Relaxed surfaces of Mn4Al11 (P-1)

Miller indices refer to the conventional cell with roughly a = 5.1 Å, b = 8.9 Å, c = 5.1 Å, alpha = 89.3°, beta = 100.5°, gamma = 105.1°. A slab's termination, or an adsorbate's site, needn't be the most stable one. Unless it was free, the lattice is the bulk crystal's, which may come from another functional.

A (-111) slab with H added as an adsorbate (33 Al, 1 H and 12 Mn atoms, net moment 5 μB), relaxed in r2SCAN with the first 23 atoms held:
46
Lattice="6.4897 0 0 1.7343 8.7679 0 0 0 25.7063" pbc="T T F"
Al 6.964 6.985 6.047
Al 4.723 5.289 6.483
Al 1.055 0.53 6.683
Mn 7.164 4.481 6.714
Al 5.576 2.456 6.843
Mn 2.651 6.753 7.222
Al 4.872 7.831 7.385
Mn 5.372 0.043 7.8
Al 2.829 4.26 8.062
Al 3.404 1.605 8.176
Mn 1.103 2.414 8.412
Al 7.067 6.394 8.707
Al 5.634 4.18 8.955
Al 2.676 8.492 9.245
Al 3.8 6.15 9.643
Al 5.583 1.683 9.81
Al 5.867 8.243 10.171
Al 1.367 4.278 10.408
Mn 3.707 3.519 10.453
Al 2.086 1.548 10.658
Mn 5.92 5.793 10.977
Al 1.59 6.846 11.264
Mn 3.749 7.9 11.551
Al 5.788 3.4 11.878
Mn 4.244 1.418 12.09
Al 6.582 0.641 12.168
Al 3.834 5.449 12.376
Al 2.402 3.243 12.696
Al 5.865 7.539 12.892
Al 6.958 5.172 13.351
Al 2.347 0.741 13.614
Al 2.599 7.304 13.831
Mn 6.874 2.543 14.095
Al 4.485 3.234 14.32
Al 5.179 0.614 14.478
Mn 2.572 4.838 14.707
Al 4.785 5.775 15.157
Mn 6.941 6.936 15.229
Mn 0.944 0.407 15.71
Al 2.372 2.492 15.759
Al 7.002 4.574 16.102
Al 4.911 8.285 16.062
Al 2.616 6.711 16.406
Al 5.824 2.311 16.538
H 1.821 1.17 16.907
Al 7.216 8.584 17.145

A (-111) slab with H added as an adsorbate (33 Al, 1 H and 12 Mn atoms, net moment 5.9 μB), relaxed in r2SCAN with the first 22 atoms held:
46
Lattice="6.4897 0 0 1.7343 8.7679 0 0 0 25.7063" pbc="T T F"
Al 7.221 8.623 6.057
Al 6.016 2.318 6.622
Al 2.607 6.744 6.794
Al 6.996 4.629 7.061
Al 4.882 8.4 7.099
Al 2.322 2.448 7.434
Mn 0.884 0.386 7.588
Mn 6.916 6.978 7.958
Al 4.766 5.854 8.059
Mn 2.576 4.839 8.479
Al 5.143 0.638 8.749
Al 4.493 3.282 8.851
Mn 6.845 2.529 9.143
Al 2.559 7.283 9.39
Al 2.266 0.722 9.643
Al 6.973 5.189 9.81
Al 5.87 7.542 10.322
Al 2.353 3.242 10.489
Al 3.803 5.449 10.85
Al 6.568 0.646 11.086
Mn 4.228 1.406 11.132
Al 5.85 3.377 11.336
Mn 3.766 7.883 11.695
Al 1.572 6.816 11.918
Mn 5.882 5.788 12.246
Al 2.152 1.53 12.588
Mn 3.691 3.523 12.74
Al 1.355 4.269 12.87
Al 5.846 8.249 13.064
Al 5.473 1.703 13.423
Al 3.752 6.112 13.585
Al 2.614 8.478 13.957
Al 5.603 4.187 14.264
Al 7.106 6.409 14.502
Mn 1.059 2.395 14.805
Al 3.345 1.6 15.124
Al 2.819 4.243 15.176
Mn 5.3 0.065 15.395
Al 4.847 7.814 15.806
Mn 2.685 6.717 16.002
Al 5.541 2.441 16.371
Al 0.98 0.469 16.503
Mn 7.106 4.47 16.464
Al 4.7 5.331 16.757
Al 7.034 7.022 17.103
H 2.293 6.56 17.586

A (-111) slab with H added as an adsorbate (33 Al, 1 H and 12 Mn atoms, net moment 4.4 μB), relaxed in r2SCAN with the first 22 atoms held:
46
Lattice="6.4897 0 0 1.7343 8.7679 0 0 0 25.7063" pbc="T T F"
Al 7.221 8.623 6.057
Al 6.016 2.318 6.622
Al 2.607 6.744 6.794
Al 6.996 4.629 7.061
Al 4.882 8.4 7.099
Al 2.322 2.448 7.434
Mn 0.884 0.386 7.588
Mn 6.916 6.978 7.958
Al 4.766 5.854 8.059
Mn 2.576 4.839 8.479
Al 5.143 0.638 8.749
Al 4.493 3.282 8.851
Mn 6.845 2.529 9.143
Al 2.559 7.283 9.39
Al 2.266 0.722 9.643
Al 6.973 5.189 9.81
Al 5.87 7.542 10.322
Al 2.353 3.242 10.489
Al 3.803 5.449 10.85
Al 6.568 0.646 11.086
Mn 4.228 1.406 11.132
Al 5.85 3.377 11.336
Mn 3.76 7.883 11.69
Al 1.576 6.803 11.932
Mn 5.885 5.783 12.24
Al 2.171 1.525 12.576
Mn 3.685 3.521 12.771
Al 1.341 4.268 12.862
Al 5.856 8.247 13.039
Al 5.491 1.705 13.401
Al 3.792 6.118 13.597
Al 2.614 8.497 13.914
Al 5.598 4.144 14.309
Al 7.025 6.375 14.528
Mn 1.09 2.416 14.754
Al 3.416 1.694 15.129
Al 2.733 4.302 15.207
Mn 5.37 0.073 15.43
Al 4.858 7.894 15.766
Mn 2.617 6.806 15.963
Al 5.651 2.422 16.447
Al 1.076 0.524 16.475
Mn 7.045 4.491 16.573
Al 4.671 5.427 16.626
Al 6.936 7.021 17.161
H 6.37 3.354 17.75

A (-111) slab (33 Al and 12 Mn atoms, net moment 4.7 μB), relaxed in r2SCAN with the first 22 atoms held:
45
Lattice="6.4897 0 0 1.7343 8.7679 0 0 0 25.7063" pbc="T T F"
Al 7.221 8.623 6.057
Al 6.016 2.318 6.622
Al 2.607 6.744 6.794
Al 6.996 4.629 7.061
Al 4.882 8.4 7.099
Al 2.322 2.448 7.434
Mn 0.884 0.386 7.588
Mn 6.916 6.978 7.958
Al 4.766 5.854 8.059
Mn 2.576 4.839 8.479
Al 5.143 0.638 8.749
Al 4.493 3.282 8.851
Mn 6.845 2.529 9.143
Al 2.559 7.283 9.39
Al 2.266 0.722 9.643
Al 6.973 5.189 9.81
Al 5.87 7.542 10.322
Al 2.353 3.242 10.489
Al 3.803 5.449 10.85
Al 6.568 0.646 11.086
Mn 4.228 1.406 11.132
Al 5.85 3.377 11.336
Mn 3.756 7.885 11.682
Al 1.57 6.817 11.933
Mn 5.886 5.78 12.237
Al 2.161 1.528 12.588
Mn 3.692 3.519 12.731
Al 1.357 4.273 12.878
Al 5.824 8.236 13.06
Al 5.465 1.691 13.422
Al 3.777 6.111 13.58
Al 2.624 8.489 13.946
Al 5.602 4.168 14.265
Al 7.038 6.391 14.504
Mn 1.062 2.388 14.793
Al 3.344 1.568 15.146
Al 2.832 4.213 15.171
Mn 5.329 0.029 15.42
Al 4.839 7.789 15.842
Mn 2.624 6.714 15.991
Al 5.548 2.449 16.383
Al 1.014 0.492 16.526
Mn 7.144 4.468 16.485
Al 4.702 5.256 16.753
Al 6.942 6.965 17.168

A (-111) slab with N added as an adsorbate (33 Al, 12 Mn and 1 N atoms, net moment 5.2 μB), relaxed in r2SCAN with the first 23 atoms held:
46
Lattice="6.4897 0 0 1.7343 8.7679 0 0 0 25.7063" pbc="T T F"
Al 6.964 6.985 6.047
Al 4.723 5.289 6.483
Al 1.055 0.53 6.683
Mn 7.164 4.481 6.714
Al 5.576 2.456 6.843
Mn 2.651 6.753 7.222
Al 4.872 7.831 7.385
Mn 5.372 0.043 7.8
Al 2.829 4.26 8.062
Al 3.404 1.605 8.176
Mn 1.103 2.414 8.412
Al 7.067 6.394 8.707
Al 5.634 4.18 8.955
Al 2.676 8.492 9.245
Al 3.8 6.15 9.643
Al 5.583 1.683 9.81
Al 5.867 8.243 10.171
Al 1.367 4.278 10.408
Mn 3.707 3.519 10.453
Al 2.086 1.548 10.658
Mn 5.92 5.793 10.977
Al 1.59 6.846 11.264
Mn 3.749 7.9 11.551
Al 5.842 3.386 11.85
Mn 4.242 1.429 12.055
Al 6.56 0.621 12.176
Al 3.865 5.463 12.396
Al 2.359 3.28 12.679
Al 5.879 7.555 12.885
Al 6.846 5.165 13.462
Al 2.344 0.756 13.563
Al 2.614 7.309 13.822
Mn 6.905 2.554 14.132
Al 4.503 3.291 14.151
Al 5.109 0.668 14.458
Mn 2.592 4.874 14.741
Mn 7.002 6.958 15.216
Mn 0.874 0.487 15.693
Al 2.567 2.392 15.737
Al 4.888 5.384 15.928
Al 4.879 8.179 15.951
Al 7.356 4.639 16.378
Al 5.622 2.397 16.544
Al 2.659 6.808 16.459
N 5.757 4.142 17.032
Al 7.161 8.612 17.132

A (-111) slab with N added as an adsorbate (33 Al, 12 Mn and 1 N atoms, net moment 5.1 μB), relaxed in r2SCAN with the first 23 atoms held:
46
Lattice="6.4897 0 0 1.7343 8.7679 0 0 0 25.7063" pbc="T T F"
Al 6.964 6.985 6.047
Al 4.723 5.289 6.483
Al 1.055 0.53 6.683
Mn 7.164 4.481 6.714
Al 5.576 2.456 6.843
Mn 2.651 6.753 7.222
Al 4.872 7.831 7.385
Mn 5.372 0.043 7.8
Al 2.829 4.26 8.062
Al 3.404 1.605 8.176
Mn 1.103 2.414 8.412
Al 7.067 6.394 8.707
Al 5.634 4.18 8.955
Al 2.676 8.492 9.245
Al 3.8 6.15 9.643
Al 5.583 1.683 9.81
Al 5.867 8.243 10.171
Al 1.367 4.278 10.408
Mn 3.707 3.519 10.453
Al 2.086 1.548 10.658
Mn 5.92 5.793 10.977
Al 1.59 6.846 11.264
Mn 3.749 7.9 11.551
Al 5.761 3.396 11.917
Mn 4.248 1.396 12.066
Al 6.564 0.636 12.21
Al 3.848 5.474 12.378
Al 2.5 3.244 12.717
Al 5.896 7.594 12.901
Al 6.969 5.202 13.326
Al 2.334 0.716 13.578
Al 2.579 7.308 13.806
Mn 6.963 2.573 14.101
Al 4.542 3.314 14.462
Al 5.11 0.708 14.581
Mn 2.573 4.887 14.672
Al 4.795 5.881 15.128
Mn 6.965 6.979 15.229
Mn 0.909 0.382 15.654
Al 2.407 2.433 15.833
N 4.218 2 15.876
Al 7.021 4.593 16.065
Al 4.919 8.405 16.189
Al 2.652 6.696 16.392
Al 5.957 2.268 16.585
Al 7.321 8.471 17.219

A (-111) slab (33 Al and 12 Mn atoms, net moment 4.9 μB), relaxed in r2SCAN with the first 23 atoms held:
45
Lattice="6.4897 0 0 1.7343 8.7679 0 0 0 25.7063" pbc="T T F"
Al 6.964 6.985 6.047
Al 4.723 5.289 6.483
Al 1.055 0.53 6.683
Mn 7.164 4.481 6.714
Al 5.576 2.456 6.843
Mn 2.651 6.753 7.222
Al 4.872 7.831 7.385
Mn 5.372 0.043 7.8
Al 2.829 4.26 8.062
Al 3.404 1.605 8.176
Mn 1.103 2.414 8.412
Al 7.067 6.394 8.707
Al 5.634 4.18 8.955
Al 2.676 8.492 9.245
Al 3.8 6.15 9.643
Al 5.583 1.683 9.81
Al 5.867 8.243 10.171
Al 1.367 4.278 10.408
Mn 3.707 3.519 10.453
Al 2.086 1.548 10.658
Mn 5.92 5.793 10.977
Al 1.59 6.846 11.264
Mn 3.749 7.9 11.551
Al 5.771 3.415 11.893
Mn 4.248 1.422 12.083
Al 6.582 0.638 12.189
Al 3.846 5.456 12.387
Al 2.431 3.248 12.716
Al 5.873 7.55 12.885
Al 6.95 5.181 13.364
Al 2.353 0.741 13.604
Al 2.585 7.294 13.816
Mn 6.87 2.548 14.052
Al 4.52 3.302 14.43
Al 5.15 0.652 14.479
Mn 2.575 4.855 14.728
Al 4.769 5.886 15.163
Mn 6.939 6.978 15.24
Mn 0.903 0.4 15.613
Al 2.322 2.472 15.795
Al 6.985 4.635 16.131
Al 4.9 8.415 16.144
Al 2.618 6.761 16.422
Al 6.051 2.323 16.602
Al 7.244 8.629 17.159
